Relaxed point defects in Ba3Mo2O6N2 (R-3m)

Each is one defect in a periodic cell, named by the atoms that it adds and removes. Nearby atoms may have rearranged, and its site needn't be the most stable one. Unless it was free, the lattice is the bulk crystal's, which may come from another functional.

One N vacancy (Ba12Mo8N7O24, charge +3), loosely relaxed in r2SCAN:
51
Lattice="-5.9897 -3.4581 7.1406 0 6.9163 7.1406 -5.9897 3.4581 -7.1406" pbc="T T T"
O -7.489 2.655 -5.012
O -4.461 2.707 -4.99
O -6.019 5.261 -4.812
Ba -6.005 3.294 -2.864
Mo -9.014 1.786 -1.62
Mo -2.971 1.794 -1.615
Mo -5.987 6.346 -1.142
N -5.949 4.637 -0.341
N -9.103 1.933 0.091
N -2.937 1.96 0.097
O -6 7.615 0.064
Mo -5.973 3.768 1.34
O -6.046 2.022 1.446
O -3.119 6.956 2.034
O -8.957 6.961 2.05
O -7.447 -0.907 2.218
O -4.503 -0.832 2.226
O -4.53 4.317 2.178
O -7.372 4.422 2.176
O -10.467 4.393 2.292
O -1.433 4.486 2.313
Ba -5.992 7.066 2.737
Ba -2.962 1.748 2.763
Ba -9.013 1.76 2.755
Ba -5.997 0.004 4.339
Ba -8.926 5.301 4.318
Ba -3.043 5.309 4.321
O -4.548 2.54 4.788
O -7.478 2.608 4.791
O -5.965 5.209 4.779
O -8.919 0.039 4.873
O -2.996 0.036 4.882
O -10.531 3 4.995
O -1.462 2.954 5.015
O -7.463 7.879 4.986
O -4.524 7.908 4.966
Mo -5.992 3.483 5.371
N -8.868 5.384 6.974
N -3.154 5.364 6.973
N -5.998 0.101 7.146
Ba -8.612 1.698 7.104
Ba -3.369 1.708 7.094
N -5.993 3.46 7.102
Ba -5.982 6.691 7.058
Ba -5.972 -3.228 7.217
Mo -8.978 5.256 8.682
Mo -3.014 5.259 8.681
Mo -5.981 0.075 8.881
Ba -5.985 3.602 9.846
O -7.51 4.267 12.095
O -4.487 4.295 12.062

One N vacancy (Ba12Mo8N7O24, charge -3), loosely relaxed in r2SCAN:
51
Lattice="-5.9897 -3.4581 7.1406 0 6.9163 7.1406 -5.9897 3.4581 -7.1406" pbc="T T T"
O -7.474 2.568 -4.878
O -4.495 2.611 -4.886
O -5.99 5.203 -4.925
Ba -5.973 3.389 -2.459
Mo -9.003 1.764 -1.496
Mo -2.97 1.768 -1.48
Mo -5.988 6.897 -1.534
N -2.742 1.614 0.227
N -9.17 1.651 0.217
N -5.987 6.949 0.187
Mo -5.989 3.478 1.494
O -5.953 1.731 2.014
O -7.454 4.422 2.065
O -4.486 4.381 2.074
O -2.972 6.939 2.126
O -7.491 -0.843 2.152
O -4.487 -0.842 2.158
O -10.477 4.325 2.181
O -1.469 4.374 2.186
O -9.051 6.924 2.157
Ba -9.035 1.723 2.846
Ba -2.969 1.74 2.846
Ba -5.976 6.943 2.87
Ba -5.992 -0.006 4.294
Ba -9 5.27 4.315
Ba -2.985 5.281 4.32
O -7.493 2.602 4.894
O -4.517 2.58 4.914
O -6.009 5.171 4.94
O -4.379 7.579 4.93
O -8.802 0.027 5.003
O -3.198 0.031 5
O -10.441 2.611 4.976
O -1.552 2.64 4.98
O -7.591 7.599 4.955
Mo -6.002 3.448 5.509
N -5.992 0.01 6.996
N -9.055 5.216 7.002
N -2.936 5.172 7.017
Ba -6.015 -3.417 7.1
Ba -8.951 1.761 7.145
Ba -3.036 1.771 7.143
Ba -5.969 6.926 7.078
N -6.016 3.414 7.237
Mo -5.988 0 8.72
Mo -9.009 5.217 8.722
Mo -2.977 5.198 8.739
Ba -6.002 3.474 9.944
O -7.594 4.189 11.955
O -4.43 4.267 11.976
O -5.963 1.694 12.058

One N vacancy (Ba12Mo8N7O24, charge +1), loosely relaxed in r2SCAN:
51
Lattice="-5.9897 -3.4581 7.1406 0 6.9163 7.1406 -5.9897 3.4581 -7.1406" pbc="T T T"
O -7.485 2.594 -4.924
O -4.496 2.597 -4.927
O -5.991 5.185 -4.926
Ba -5.991 3.459 -2.736
Mo -8.974 1.737 -1.559
Mo -3.007 1.735 -1.56
Mo -5.988 6.903 -1.56
Ba -0.001 0.003 0.007
N -8.965 1.745 0.16
N -3.018 1.738 0.159
N -5.988 6.885 0.159
Mo -5.99 3.457 1.637
O -6.004 1.743 2.059
O -7.467 4.326 2.067
O -4.5 4.299 2.073
O -7.492 -0.88 2.206
O -4.491 -0.873 2.204
O -10.493 4.329 2.205
O -1.482 4.334 2.204
O -8.997 6.924 2.201
O -2.99 6.92 2.198
Ba -9.033 1.696 2.817
Ba -2.948 1.702 2.817
Ba -5.992 6.97 2.817
Ba -5.991 -0.032 4.327
Ba -9.011 5.204 4.328
Ba -2.968 5.204 4.327
O -7.485 2.591 4.868
O -4.495 2.59 4.871
O -5.989 5.184 4.873
O -9.019 0.005 4.99
O -2.957 0.007 4.989
O -10.492 2.564 4.983
O -1.484 2.564 4.983
O -7.467 7.806 4.986
O -4.513 7.805 4.982
Mo -5.99 3.456 5.453
N -5.989 0.026 7.021
N -8.962 5.174 7.02
N -3.018 5.173 7.021
Ba -8.835 1.816 7.111
Ba -3.146 1.819 7.113
Ba -5.99 6.738 7.114
N -5.992 3.455 7.182
Mo -5.989 -0.004 8.745
Mo -8.991 5.187 8.744
Mo -2.993 5.19 8.745
Ba -5.99 3.457 9.951
O -5.989 1.717 12.119
O -7.5 4.329 12.111
O -4.481 4.333 12.11

One N vacancy (Ba12Mo8N7O24, charge -1), loosely relaxed in r2SCAN:
51
Lattice="-5.9897 -3.4581 7.1406 0 6.9163 7.1406 -5.9897 3.4581 -7.1406" pbc="T T T"
O -7.49 2.575 -4.915
O -4.522 2.62 -4.891
O -5.985 5.183 -4.915
Ba -6.022 3.459 -2.624
Mo -9.005 1.709 -1.551
Mo -2.968 1.722 -1.57
Mo -5.985 6.952 -1.566
Ba -3.001 5.218 0.036
N -2.83 1.67 0.138
N -5.93 7.056 0.148
N -9.07 1.628 0.168
Mo -5.993 3.448 1.618
O -7.417 4.465 2.033
O -5.765 1.685 2.059
O -4.514 -0.918 2.161
O -7.53 -0.833 2.222
O -4.356 4.198 2.153
O -10.445 4.28 2.187
O -1.432 4.375 2.185
O -9.014 6.915 2.155
O -3.027 6.946 2.213
Ba -9.026 1.72 2.824
Ba -3.019 1.754 2.797
Ba -6.011 6.922 2.812
Ba -5.947 0.014 4.299
Ba -8.99 5.221 4.313
Ba -3.007 5.174 4.288
O -7.506 2.593 4.907
O -4.521 2.561 4.946
O -5.974 5.182 4.928
O -7.545 7.673 4.946
O -9.035 0.005 5.012
O -3.086 -0.001 4.991
O -10.473 2.626 4.961
O -1.51 2.606 5.01
O -4.514 7.81 5.027
Mo -6.009 3.451 5.501
N -5.963 -0.019 7.004
N -9.008 5.212 7.029
N -2.972 5.182 6.992
Ba -5.984 -3.446 7.135
Ba -3.095 1.765 7.127
Ba -6.052 6.855 7.143
N -6.018 3.453 7.227
Mo -5.969 -0.018 8.729
Mo -2.989 5.187 8.717
Mo -9.025 5.216 8.752
Ba -6.003 3.464 9.924
O -5.985 1.738 12.036
O -7.49 4.333 12.026
O -4.48 4.301 12.018

One N vacancy (Ba12Mo8N7O24, charge +2, atomic moments summing to 0.8 μB), loosely relaxed in r2SCAN:
51
Lattice="-5.9897 -3.4581 7.1406 0 6.9163 7.1406 -5.9897 3.4581 -7.1406" pbc="T T T"
O -7.49 2.662 -5.004
O -4.464 2.726 -4.99
O -6.031 5.272 -4.836
Ba -6.002 3.338 -2.838
Mo -9.019 1.769 -1.643
Mo -2.966 1.769 -1.649
Mo -5.981 6.385 -1.138
N -5.93 4.778 -0.231
O -6.009 7.73 0.019
N -9.083 1.903 0.07
N -2.928 1.898 0.066
Mo -5.971 3.674 1.396
O -6.038 1.901 1.758
O -8.933 6.967 2.032
O -3.155 6.969 2.014
O -4.415 4.203 2.129
O -7.478 4.317 2.13
O -7.448 -0.923 2.221
O -4.505 -0.847 2.227
O -10.476 4.404 2.268
O -1.418 4.513 2.294
Ba -8.967 1.802 2.747
Ba -5.998 7.032 2.658
Ba -3.006 1.778 2.751
Ba -5.998 0.085 4.297
Ba -8.911 5.272 4.297
Ba -3.062 5.268 4.296
O -7.475 2.616 4.848
O -4.543 2.56 4.844
O -5.969 5.218 4.785
O -8.897 0.027 4.865
O -3.024 0.026 4.869
O -4.533 7.918 4.932
O -1.492 2.92 5.027
O -10.497 2.985 4.997
O -7.462 7.887 4.95
Mo -5.992 3.504 5.415
N -8.871 5.417 6.967
N -3.145 5.396 6.966
N -6.001 0.1 7.116
Ba -8.686 1.675 7.112
Ba -3.294 1.686 7.099
N -5.99 3.522 7.143
Ba -5.986 6.767 7.08
Ba -5.987 -3.228 7.208
Mo -8.987 5.272 8.673
Mo -3.01 5.269 8.672
Mo -5.984 0.082 8.85
Ba -5.984 3.602 9.853
O -7.521 4.223 12.059
O -4.482 4.261 12.051

One N vacancy (Ba12Mo8N7O24, charge -2, atomic moments summing to 2.5 μB), loosely relaxed in r2SCAN:
51
Lattice="-5.9897 -3.4581 7.1406 0 6.9163 7.1406 -5.9897 3.4581 -7.1406" pbc="T T T"
O -4.495 2.641 -4.962
O -7.438 2.527 -4.91
O -5.992 5.188 -4.919
Ba -5.944 3.436 -2.733
Mo -9.002 1.729 -1.57
Mo -5.988 6.927 -1.575
Mo -2.963 1.739 -1.523
Ba -0.069 0.046 -0.026
N -9.088 1.7 0.145
N -5.996 6.97 0.143
N -2.769 1.569 0.2
Mo -5.988 3.458 1.616
O -7.492 -0.888 2.135
O -6.027 1.648 2.135
O -4.4 4.324 2.146
O -7.544 4.394 2.12
O -3.038 6.94 2.108
O -4.476 -0.861 2.2
O -10.492 4.315 2.207
O -1.455 4.385 2.215
O -9.04 6.931 2.229
Ba -8.937 1.744 2.804
Ba -3.055 1.791 2.813
Ba -5.976 6.874 2.816
Ba -6.051 -0.043 4.306
Ba -8.967 5.176 4.299
Ba -3.006 5.306 4.321
O -8.976 0.027 4.945
O -7.524 2.637 4.948
O -4.462 7.725 4.906
O -2.969 0.006 4.985
O -10.498 2.566 4.971
O -4.526 2.554 4.964
O -1.506 2.612 4.97
O -5.991 5.181 4.963
O -7.502 7.762 4.989
Mo -6.003 3.451 5.54
N -6.001 -0.005 7.011
N -2.964 5.141 7.027
N -9.043 5.241 6.964
Ba -5.93 6.911 7.142
Ba -8.957 1.718 7.152
Ba -3.024 1.773 7.167
N -6.006 3.446 7.263
Mo -5.995 -0.008 8.736
Mo -9.016 5.214 8.685
Mo -2.976 5.189 8.749
Ba -6.003 3.456 9.946
O -7.505 4.239 11.97
O -5.937 1.725 12.078
O -4.505 4.362 12.054

One Ba vacancy (Ba11Mo8N8O24, charge -2), relaxed in r2SCAN:
51
Lattice="-5.9897 -3.4581 7.1406 0 6.9163 7.1406 -5.9897 3.4581 -7.1406" pbc="T T T"
O -4.441 2.563 -5.058
O -7.539 2.558 -5.044
O -5.991 5.245 -5.05
Mo -9.023 1.702 -1.55
Mo -2.952 1.708 -1.548
Mo -5.991 6.962 -1.55
N -5.985 3.458 -0.124
Ba -0.01 0 0.002
Ba -5.989 0.096 -0.009
Ba -8.911 5.139 -0.011
Ba -3.068 5.153 -0.013
N -9.034 1.696 0.178
N -2.929 1.692 0.179
N -5.985 6.978 0.178
Mo -5.987 3.464 1.59
O -7.46 -0.888 2.158
O -4.52 -0.893 2.158
O -5.97 1.723 2.17
O -7.497 4.334 2.165
O -4.486 4.349 2.165
O -10.499 4.361 2.161
O -1.489 4.363 2.155
O -9.032 6.903 2.152
O -2.952 6.909 2.161
Ba -9.3 1.543 2.919
Ba -2.688 1.548 2.919
Ba -5.986 7.267 2.918
Ba -5.993 0.086 4.271
Ba -8.912 5.146 4.269
Ba -3.064 5.144 4.271
O -7.472 2.598 4.943
O -4.5 2.599 4.945
O -8.816 -0.031 5.001
O -3.167 -0.038 4.996
O -10.427 2.761 4.994
O -1.554 2.756 4.997
O -5.987 5.18 4.955
O -7.6 7.649 4.996
O -4.375 7.654 4.998
Mo -5.987 3.459 5.574
N -5.985 0.102 6.94
N -8.883 5.121 6.939
N -3.079 5.138 6.941
N -5.986 3.452 7.298
Mo -5.993 0.06 8.657
Mo -8.928 5.157 8.656
Mo -3.049 5.154 8.658
Ba -5.985 3.459 9.976
O -5.996 1.765 12.125
O -7.456 4.308 12.119
O -4.52 4.298 12.125

One Mo vacancy (Ba12Mo7N8O24, charge -6), loosely relaxed in r2SCAN:
51
Lattice="-5.9897 -3.4581 7.1406 0 6.9163 7.1406 -5.9897 3.4581 -7.1406" pbc="T T T"
Ba -5.986 3.46 -7.088
O -7.502 2.594 -4.98
O -4.479 2.591 -4.98
O -5.995 5.196 -4.968
Ba -5.989 3.445 -2.975
Mo -8.962 1.746 -1.644
Mo -3.016 1.745 -1.643
Mo -5.989 6.882 -1.646
N -5.994 3.484 -0.524
Ba -5.988 0.76 0.08
N -8.868 1.789 0.081
N -3.114 1.791 0.082
Ba -8.32 4.803 0.082
Ba -3.662 4.8 0.083
N -5.989 6.792 0.081
O -7.462 -0.936 2.088
O -4.518 -0.938 2.089
O -10.522 4.361 2.077
O -1.456 4.365 2.074
O -9.046 6.929 2.082
O -2.933 6.929 2.077
O -5.987 1.539 2.539
O -7.645 4.421 2.563
O -4.33 4.42 2.565
Ba -8.451 2.048 2.807
Ba -3.523 2.047 2.811
Ba -5.988 6.301 2.81
Ba -5.989 -0.111 4.315
Ba -9.09 5.251 4.318
Ba -2.885 5.252 4.32
O -8.875 -0.024 4.849
O -3.107 -0.023 4.849
O -10.45 2.694 4.841
O -1.528 2.697 4.839
O -7.558 7.718 4.835
O -4.418 7.718 4.834
O -7.502 2.582 5.237
O -4.475 2.582 5.243
O -5.991 5.221 5.254
Mo -5.99 3.464 5.751
N -5.989 -0.244 6.95
N -9.168 5.303 6.948
N -2.812 5.301 6.949
N -5.992 3.453 7.454
Mo -5.99 -0.03 8.656
Mo -9.002 5.199 8.656
Mo -2.978 5.198 8.658
Ba -5.989 3.464 9.908
O -5.988 1.73 12.098
O -7.481 4.313 12.104
O -4.494 4.313 12.101

One Mo vacancy (Ba12Mo7N8O24, charge -5, atomic moments summing to 0.7 μB), loosely relaxed in r2SCAN:
51
Lattice="-5.9897 -3.4581 7.1406 0 6.9163 7.1406 -5.9897 3.4581 -7.1406" pbc="T T T"
Ba -5.986 3.459 -7.084
O -7.495 2.595 -4.951
O -4.487 2.594 -4.95
O -5.992 5.19 -4.95
Ba -5.99 3.457 -2.922
Mo -8.969 1.739 -1.634
Mo -3.009 1.738 -1.633
Mo -5.988 6.896 -1.636
N -5.992 3.485 -0.522
Ba -5.989 0.472 0.078
N -8.902 1.772 0.089
N -3.08 1.773 0.09
Ba -3.41 4.95 0.078
Ba -8.569 4.951 0.079
N -5.99 6.833 0.088
O -7.459 -0.945 2.095
O -4.523 -0.947 2.095
O -10.526 4.371 2.083
O -1.451 4.375 2.078
O -9.057 6.929 2.09
O -2.922 6.929 2.085
O -5.988 1.52 2.452
O -7.661 4.429 2.469
O -4.314 4.43 2.473
Ba -8.439 2.052 2.761
Ba -3.536 2.053 2.763
Ba -5.988 6.291 2.761
Ba -5.989 -0.089 4.304
Ba -9.067 5.239 4.309
Ba -2.908 5.24 4.31
O -8.899 -0.021 4.875
O -3.08 -0.021 4.874
O -10.458 2.674 4.867
O -1.518 2.676 4.865
O -7.544 7.728 4.866
O -4.432 7.727 4.865
O -7.502 2.58 5.226
O -4.475 2.581 5.23
O -5.992 5.212 5.234
Mo -5.99 3.459 5.746
N -5.988 -0.225 6.963
N -9.159 5.295 6.966
N -2.824 5.29 6.967
N -5.991 3.453 7.448
Mo -5.989 -0.037 8.674
Mo -9.012 5.203 8.679
Mo -2.969 5.202 8.679
Ba -5.989 3.463 9.928
O -5.987 1.734 12.094
O -7.481 4.314 12.102
O -4.495 4.314 12.098

One interstitial O atom (Ba12Mo8N8O25, charge -2), loosely relaxed in r2SCAN:
53
Lattice="-5.9897 -3.4581 7.1406 0 6.9163 7.1406 -5.9897 3.4581 -7.1406" pbc="T T T"
O -7.566 2.553 -4.863
Ba -6.207 3.346 -2.653
Mo -9.118 1.659 -1.614
Mo -2.984 1.744 -1.625
Mo -5.969 6.923 -1.625
Ba -6.039 0.125 0.048
N -6.263 3.307 0.01
Ba -8.897 5.109 0.05
N -9.164 1.618 0.097
N -2.839 1.778 0.083
Ba -3.242 5.039 0.063
N -5.874 7.034 0.083
Mo -6.101 3.4 1.759
O -4.581 9.377 2.041
O -5.329 1.687 2.056
O -0.162 1.724 2.05
O -10.489 4.2 2.14
O -1.511 4.368 2.106
O -7.192 4.93 2.057
O -2.98 6.884 2.101
O -4.506 -0.883 2.164
O -7.595 -0.821 2.151
O -9.023 6.923 2.175
O -4.534 4.295 2.252
Ba -9.511 1.427 2.707
Ba -2.954 1.696 2.8
Ba -6 6.976 2.807
O -7.431 2.634 2.985
Ba -6.208 0.456 4.175
Ba -8.705 4.779 4.172
Ba -3.005 5.183 4.274
O -8.984 0.016 4.932
O -10.471 2.577 4.936
O -2.994 -0.05 4.983
O -1.445 2.492 5.009
O -4.46 2.629 5.013
O -5.95 5.207 5.019
O -7.544 7.811 4.969
O -4.564 7.884 5.013
O -7.358 2.672 5.736
Mo -5.804 3.57 5.825
N -5.989 0.069 6.906
N -8.913 5.163 6.904
N -2.782 5.296 6.97
Ba -0.168 6.825 7.068
N -5.354 3.828 7.466
Mo -6.041 0.01 8.616
Mo -9.004 5.141 8.614
Mo -3.032 5.168 8.685
Ba -5.931 3.5 9.983
O -6.107 1.691 11.991
O -7.598 4.22 11.993
O -4.616 4.273 12.069

One interstitial N atom (Ba12Mo8N9O24, charge +1), loosely relaxed in r2SCAN:
53
Lattice="-5.9897 -3.4581 7.1406 0 6.9163 7.1406 -5.9897 3.4581 -7.1406" pbc="T T T"
O -7.507 2.526 -4.962
O -4.47 2.642 -5.001
O -6.06 5.18 -4.986
Ba -5.994 3.433 -2.947
Mo -2.983 1.734 -1.568
Mo -6.049 6.857 -1.566
Mo -8.968 1.782 -1.544
N -5.407 3.4 -0.228
N -6.605 3.725 -0.24
N -2.932 1.686 0.153
N -8.829 1.902 0.176
N -6.097 6.786 0.156
Mo -6.039 3.503 1.694
O -7.471 -0.882 2.202
O -4.508 -0.778 2.192
O -6.123 1.832 2.233
O -10.498 4.27 2.24
O -1.512 4.354 2.207
O -9.167 6.938 2.217
O -3.025 6.929 2.194
O -4.615 4.406 2.268
O -7.429 4.476 2.307
Ba -9.053 1.712 2.837
Ba -2.996 1.718 2.823
Ba -6.003 6.953 2.827
Ba -6.001 -0.022 4.364
Ba -9.069 5.241 4.362
Ba -2.996 5.215 4.356
O -3.089 0.007 4.916
O -4.574 2.57 4.916
O -7.544 2.672 4.912
O -1.589 2.65 4.927
O -8.841 -0.005 4.976
O -10.594 2.447 4.987
O -5.952 5.21 4.954
O -4.51 7.845 4.968
O -7.477 7.859 4.959
Mo -6.029 3.481 5.528
N -5.994 0.086 7.03
N -8.897 5.16 7.012
N -3.089 5.164 7.023
Ba -8.855 1.802 7.118
Ba -3.153 1.786 7.138
Ba -6.004 6.779 7.114
Ba -0.096 6.891 7.139
N -6.043 3.464 7.255
Mo -6.02 0.008 8.747
Mo -8.967 5.19 8.731
Mo -3.063 5.191 8.743
Ba -6.006 3.446 9.982
O -7.526 4.264 12.083
O -5.945 1.679 12.151
O -4.47 4.312 12.225

One interstitial N atom (Ba12Mo8N9O24, charge +3), loosely relaxed in r2SCAN:
53
Lattice="-5.9897 -3.4581 7.1406 0 6.9163 7.1406 -5.9897 3.4581 -7.1406" pbc="T T T"
O -4.489 2.612 -5.01
O -5.948 5.162 -4.986
O -7.517 2.587 -4.886
Ba -5.942 3.461 -2.867
Mo -9.005 1.699 -1.734
Mo -3.054 1.713 -1.579
Mo -6.013 6.844 -1.579
N -6.715 2.992 -0.199
N -3.15 1.592 0.137
N -6.154 6.777 0.136
N -8.704 1.842 0.18
N -7.64 2.464 0.546
Mo -6.009 3.426 1.645
O -4.507 4.318 1.833
O -1.38 4.34 2.138
O -7.517 -0.698 2.169
O -10.348 4.212 2.177
O -2.905 6.984 2.182
O -4.53 -0.943 2.267
O -9.016 6.897 2.262
O -5.719 1.896 2.436
O -7.215 4.428 2.421
Ba -2.908 1.76 2.759
Ba -5.901 6.934 2.761
Ba -9.078 1.654 2.922
Ba -9.028 5.107 4.348
Ba -2.926 5.197 4.314
Ba -6.077 -0.024 4.35
O -3.035 -0.12 4.819
O -7.611 7.768 4.798
O -1.457 2.483 4.902
O -7.396 2.607 4.859
O -4.374 2.681 4.904
O -5.855 5.212 4.903
O -4.574 7.868 4.913
O -10.465 2.552 5.031
O -8.991 0.008 5.053
Mo -5.908 3.482 5.467
N -5.816 -0.038 6.979
N -8.89 5.23 6.988
Ba -8.716 1.897 7.105
Ba -3.083 1.991 7.138
N -3.035 5.142 7.076
Ba -5.795 6.667 7.138
N -5.93 3.467 7.197
Ba -0.197 6.81 7.172
Mo -5.886 -0.032 8.701
Mo -8.946 5.252 8.709
Mo -3.013 5.159 8.807
Ba -6.024 3.41 9.945
O -6.023 1.668 12.128
O -7.55 4.293 12.105
O -4.497 4.297 12.184

One interstitial N atom (Ba12Mo8N9O24, charge -1), loosely relaxed in r2SCAN:
53
Lattice="-5.9897 -3.4581 7.1406 0 6.9163 7.1406 -5.9897 3.4581 -7.1406" pbc="T T T"
O -4.54 2.486 -4.957
O -5.83 5.164 -4.956
Ba -6.004 3.379 -2.854
Mo -9.021 1.692 -1.57
Mo -3.005 1.725 -1.597
Mo -5.959 6.921 -1.544
N -6.604 3.242 -0.267
N -5.524 4.173 -0.261
Ba -8.97 5.08 -0.009
Ba -2.968 5.106 0.021
Ba -5.998 10.269 -0.007
N -3.043 1.811 0.12
N -6.001 7.25 0.145
N -9.071 1.699 0.153
Mo -6.025 3.43 1.482
O -8.832 6.906 2.097
O -7.552 -0.742 2.204
O -1.643 -0.698 2.181
O -5.69 1.76 2.189
O -1.522 4.173 2.196
O -10.506 4.377 2.172
O -2.848 6.927 2.173
O -7.423 4.258 2.335
O -4.562 4.393 2.299
Ba -3.015 1.788 2.824
Ba -5.963 6.747 2.768
Ba -9.007 1.752 2.854
Ba -5.993 0.006 4.316
Ba -8.969 5.21 4.338
Ba -2.986 5.159 4.314
O -3.221 -0.061 4.932
O -9.005 -0.031 4.888
O -7.362 2.432 4.936
O -4.484 7.741 4.945
O -7.501 7.803 4.942
O -1.412 2.473 5.023
O -4.398 2.679 5.039
O -10.312 2.858 5.012
O -6.099 5.162 5.032
Mo -5.974 3.426 5.583
N -5.989 -0.019 7.003
N -8.945 5.251 7.014
N -3.074 5.304 6.992
Ba -6.006 6.883 7.137
N -6.041 3.4 7.3
Mo -5.964 -0.033 8.722
Mo -8.973 5.2 8.73
Mo -3.025 5.19 8.708
O -4.61 5.838 9.343
Ba -6.002 3.436 9.955
O -6.145 1.656 11.975
O -4.442 4.158 12.099
O -7.467 4.346 12.122

One interstitial N atom (Ba12Mo8N9O24, charge -3), loosely relaxed in r2SCAN:
53
Lattice="-5.9897 -3.4581 7.1406 0 6.9163 7.1406 -5.9897 3.4581 -7.1406" pbc="T T T"
O -6.172 5.162 -5.001
O -4.574 2.479 -4.914
O -7.613 2.566 -4.861
Ba -6.305 3.205 -2.505
O -7.366 5.892 -2.095
Mo -2.935 1.769 -1.616
Mo -5.905 6.888 -1.577
Mo -9.157 1.611 -1.285
N -5.224 4.065 -0.265
N -7.412 2.528 0.002
Ba -9.019 5.149 0.027
N -2.763 1.753 0.089
N -5.937 7.167 0.118
N -9.846 1.392 0.291
Mo -6.151 3.32 1.044
O -5.538 1.75 1.949
O -7.275 4.495 2.039
O -9.084 6.836 2.141
O -4.633 -1.065 2.209
O -7.579 -0.696 2.18
O -10.393 4.167 2.165
O -1.363 4.362 2.241
O -2.867 6.971 2.224
O -4.368 4.342 2.422
Ba -3.071 2.007 2.739
Ba -5.767 6.56 2.699
Ba -8.987 1.746 2.757
Ba -5.913 0.082 4.265
Ba -8.877 5.229 4.308
Ba -2.92 5.191 4.351
O -7.347 2.562 4.844
O -8.75 0.013 4.905
O -10.269 2.839 4.973
O -5.976 5.191 5.015
O -4.523 7.884 5.041
O -3.3 -0.145 5.137
O -4.395 2.612 5.056
O -7.715 7.522 5.195
Mo -5.929 3.457 5.547
N -6.062 0.121 6.974
N -8.999 5.169 7.024
N -3.036 5.215 7.056
Ba -8.859 1.721 7.199
Ba -5.994 6.812 7.175
Ba -0.13 6.779 7.177
N -6.036 3.449 7.268
Mo -5.961 -0.052 8.685
Mo -9.016 5.227 8.742
Mo -3.059 5.131 8.781
Ba -5.986 3.409 9.958
O -6.106 1.64 11.994
O -7.529 4.239 12.013
O -4.449 4.193 11.982

One interstitial N atom (Ba12Mo8N9O24, charge +2, atomic moments summing to 0.8 μB), loosely relaxed in r2SCAN:
53
Lattice="-5.9897 -3.4581 7.1406 0 6.9163 7.1406 -5.9897 3.4581 -7.1406" pbc="T T T"
O -4.494 2.604 -5.013
O -5.957 5.158 -4.99
O -7.517 2.564 -4.914
Ba -5.989 3.434 -2.82
Mo -9.011 1.695 -1.759
Mo -3.023 1.721 -1.582
Mo -5.996 6.864 -1.58
N -6.711 3.017 -0.104
N -3.077 1.574 0.133
N -8.748 1.837 0.086
N -6.142 6.841 0.135
N -7.703 2.438 0.614
Mo -6.004 3.429 1.657
O -4.488 4.312 1.812
O -4.535 -0.945 2.224
O -7.523 -0.724 2.169
O -10.369 4.211 2.167
O -1.403 4.337 2.189
O -9.037 6.885 2.217
O -2.922 6.966 2.21
O -5.702 1.868 2.427
O -7.213 4.451 2.443
Ba -2.921 1.745 2.776
Ba -5.919 6.937 2.778
Ba -9.099 1.644 2.882
Ba -6.048 -0.017 4.339
Ba -9.014 5.122 4.345
Ba -2.941 5.193 4.313
O -2.995 -0.082 4.796
O -7.546 7.786 4.792
O -1.433 2.483 4.911
O -7.383 2.622 4.851
O -4.365 2.683 4.935
O -5.832 5.221 4.944
O -4.548 7.874 4.922
O -10.444 2.571 5.041
O -8.979 0.021 5.061
Mo -5.902 3.485 5.494
N -5.932 0.01 6.992
N -8.898 5.156 6.997
N -3.017 5.154 7.038
Ba -8.688 1.899 7.106
Ba -3.031 1.892 7.128
Ba -5.851 6.767 7.133
N -5.963 3.44 7.22
Ba -0.184 6.817 7.158
Mo -5.922 -0.025 8.713
Mo -8.955 5.224 8.715
Mo -3.018 5.151 8.766
Ba -6.002 3.423 9.946
O -6.016 1.678 12.104
O -7.53 4.307 12.074
O -4.52 4.274 12.174

One interstitial N atom (Ba12Mo8N9O24, charge -2, atomic moments summing to 0.7 μB), loosely relaxed in r2SCAN:
53
Lattice="-5.9897 -3.4581 7.1406 0 6.9163 7.1406 -5.9897 3.4581 -7.1406" pbc="T T T"
O -4.543 2.538 -4.904
O -7.582 2.622 -4.906
O -6.01 5.156 -4.939
Ba -6.177 3.279 -2.642
O -7.371 5.888 -2.108
Mo -2.944 1.736 -1.592
Mo -5.947 6.923 -1.571
Mo -9.076 1.643 -1.415
N -5.235 4.012 -0.213
N -7.278 2.649 -0.034
Ba -9.007 5.106 0.025
N -2.789 1.7 0.117
N -5.984 7.172 0.129
N -9.564 1.452 0.236
Mo -6.109 3.344 1.229
O -5.641 1.715 2.073
O -7.342 4.449 2.142
O -8.997 6.869 2.122
O -4.592 -1.038 2.191
O -7.552 -0.791 2.197
O -10.461 4.259 2.191
O -1.465 4.283 2.231
O -2.95 6.93 2.213
O -4.548 4.273 2.321
Ba -5.897 6.647 2.737
Ba -9.034 1.719 2.821
Ba -3.08 1.873 2.777
Ba -5.946 0.026 4.286
Ba -8.917 5.216 4.313
Ba -3 5.169 4.312
O -8.831 -0.004 4.942
O -7.376 2.536 4.865
O -3.244 -0.108 5.034
O -10.319 2.824 4.997
O -5.977 5.175 5.02
O -4.512 7.842 5.026
O -4.403 2.621 5.053
O -7.634 7.585 5.068
Mo -5.951 3.439 5.552
N -6.038 0.035 7.009
N -9.008 5.174 7.029
N -3.032 5.237 7.014
Ba -8.855 1.732 7.168
Ba -6.009 6.83 7.171
Ba -0.049 6.848 7.155
N -6.067 3.413 7.272
Mo -5.982 -0.047 8.728
Mo -9.02 5.199 8.748
Mo -3.026 5.158 8.736
Ba -5.985 3.429 9.948
O -6.134 1.673 11.996
O -4.443 4.217 11.99
O -7.506 4.276 12.019
